Relaxed surfaces of MgSnN2 (Pna21)

Miller indices refer to the conventional cell with roughly a = 5.9 Å, b = 6.9 Å, c = 5.5 Å. A slab's termination, or an adsorbate's site, needn't be the most stable one. Unless it was free, the lattice is the bulk crystal's, which may come from another functional.

A (010) slab (8 Mg, 16 N and 8 Sn atoms), relaxed in r2SCAN:
32
Lattice="5.4773 0 0 0 5.913 0 0 0 26.3926" pbc="T T F"
N 2.049 3.415 7.134
N 4.789 5.421 7.243
Mg 0.069 3.533 7.28
Sn 2.802 5.202 7.391
Mg 2.723 2.457 8.832
N 2.065 0.494 8.883
Sn 5.467 0.516 8.891
N 4.825 2.469 8.903
N 2.087 3.433 10.62
Sn 0.009 3.47 10.604
Mg 2.727 5.437 10.649
N 4.834 5.431 10.609
Mg 5.468 0.511 12.34
Sn 2.746 2.483 12.328
N 4.823 2.51 12.307
N 2.095 0.524 12.366
N 2.095 3.481 14.026
Mg 5.468 3.468 14.052
Sn 2.746 5.439 14.065
N 4.823 5.466 14.086
Mg 2.727 2.481 15.744
Sn 0.009 0.514 15.789
N 2.087 0.477 15.773
N 4.834 2.475 15.784
N 2.065 3.451 17.51
Sn 5.467 3.472 17.502
N 4.825 5.425 17.49
Mg 2.723 5.414 17.561
Sn 2.802 2.245 19.002
Mg 0.069 0.577 19.113
N 4.789 2.464 19.15
N 2.049 0.459 19.258

A (010) slab with H added as an adsorbate (1 H, 16 Mg, 32 N and 16 Sn atoms, net moment 1 μB), relaxed in r2SCAN with the first 32 atoms held:
65
Lattice="5.4773 5.913 0 -5.4773 5.913 0 0 0 26.3926" pbc="T T F"
N 2.049 3.415 5.884
N 2.049 9.328 5.884
Mg 0.069 3.533 6.03
N -0.688 5.421 5.993
N 4.789 5.421 5.993
Mg 0.069 9.446 6.03
Sn -2.676 5.202 6.141
Sn 2.802 5.202 6.141
Sn -0.01 0.516 7.641
N -3.413 6.407 7.633
Sn -0.01 6.429 7.641
N 2.065 6.407 7.633
Mg -2.754 8.37 7.582
Mg 2.723 8.37 7.582
N -0.652 2.469 7.653
N -0.652 8.382 7.653
N 2.087 3.433 9.37
Sn 0.009 3.47 9.354
Mg -2.751 5.437 9.399
N -0.643 5.431 9.359
Mg 2.727 5.437 9.399
N 4.834 5.431 9.359
N 2.087 9.346 9.37
Sn 0.009 9.383 9.354
Mg -0.009 0.511 11.09
N -0.655 2.51 11.057
N -3.382 6.437 11.116
Mg -0.009 6.424 11.09
N 2.095 6.437 11.116
Sn -2.731 8.396 11.078
N -0.655 8.423 11.057
Sn 2.746 8.396 11.078
Mg -0.009 3.469 12.798
N 2.095 3.484 12.774
Sn -2.734 5.432 12.811
Sn 2.747 5.442 12.814
N -0.657 5.464 12.827
N 4.823 5.464 12.834
Mg -0.005 9.379 12.804
N 2.101 9.384 12.789
Sn 0.013 0.517 14.531
N -0.633 2.475 14.523
N -3.386 6.389 14.52
Sn 0.002 6.43 14.521
N 2.079 6.393 14.522
Mg -2.753 8.403 14.49
N -0.647 8.391 14.536
Mg 2.738 8.385 14.536
N -0.648 5.425 16.225
N 4.829 5.425 16.234
Sn 0.016 9.389 16.247
Sn -0.026 3.46 16.256
N 2.061 3.487 16.256
Mg -2.754 5.384 16.287
Mg 2.741 5.459 16.285
N 2.079 9.309 16.297
Sn -2.682 8.154 17.707
Mg 0.105 0.598 17.815
Mg 0.017 6.51 17.826
N -0.686 2.44 17.884
N -0.699 8.394 17.893
N -3.394 6.355 17.989
N 2.044 6.457 18.002
Sn 2.759 8.461 18.096
H 2.372 6.002 18.856

A (010) slab (16 Mg, 32 N and 16 Sn atoms), relaxed in r2SCAN with the first 32 atoms held:
64
Lattice="5.4773 5.913 0 -5.4773 5.913 0 0 0 26.3926" pbc="T T F"
N 2.049 3.415 5.884
N 2.049 9.328 5.884
Mg 0.069 3.533 6.03
N -0.688 5.421 5.993
N 4.789 5.421 5.993
Mg 0.069 9.446 6.03
Sn -2.676 5.202 6.141
Sn 2.802 5.202 6.141
Sn -0.01 0.516 7.641
N -3.413 6.407 7.633
Sn -0.01 6.429 7.641
N 2.065 6.407 7.633
Mg -2.754 8.37 7.582
Mg 2.723 8.37 7.582
N -0.652 2.469 7.653
N -0.652 8.382 7.653
N 2.087 3.433 9.37
Sn 0.009 3.47 9.354
Mg -2.751 5.437 9.399
N -0.643 5.431 9.359
Mg 2.727 5.437 9.399
N 4.834 5.431 9.359
N 2.087 9.346 9.37
Sn 0.009 9.383 9.354
Mg -0.009 0.511 11.09
N -0.655 2.51 11.057
N -3.382 6.437 11.116
Mg -0.009 6.424 11.09
N 2.095 6.437 11.116
Sn -2.731 8.396 11.078
N -0.655 8.423 11.057
Sn 2.746 8.396 11.078
Mg -0.007 3.474 12.802
N 2.097 3.486 12.775
Sn -2.73 5.445 12.817
Sn 2.747 5.445 12.817
N -0.653 5.473 12.839
N 4.825 5.474 12.84
Mg -0.008 9.387 12.802
N 2.097 9.399 12.775
Sn 0.011 0.527 14.541
N -0.639 2.489 14.54
N -3.387 6.402 14.523
Sn 0.01 6.441 14.539
N 2.089 6.401 14.524
Mg -2.748 8.407 14.497
N -0.64 8.403 14.538
Mg 2.729 8.406 14.495
N -0.647 5.444 16.245
N 4.828 5.444 16.245
Sn -0.002 3.491 16.255
N 2.073 3.468 16.261
Mg -2.748 5.432 16.312
Mg 2.726 5.433 16.317
Sn -0.007 9.403 16.254
N 2.07 9.382 16.259
Sn -2.669 8.176 17.756
Sn 2.811 8.181 17.75
Mg 0.074 0.595 17.868
N -0.68 2.484 17.903
Mg 0.08 6.509 17.865
N -0.681 8.396 17.904
N -3.423 6.391 18.009
N 2.058 6.396 18.013
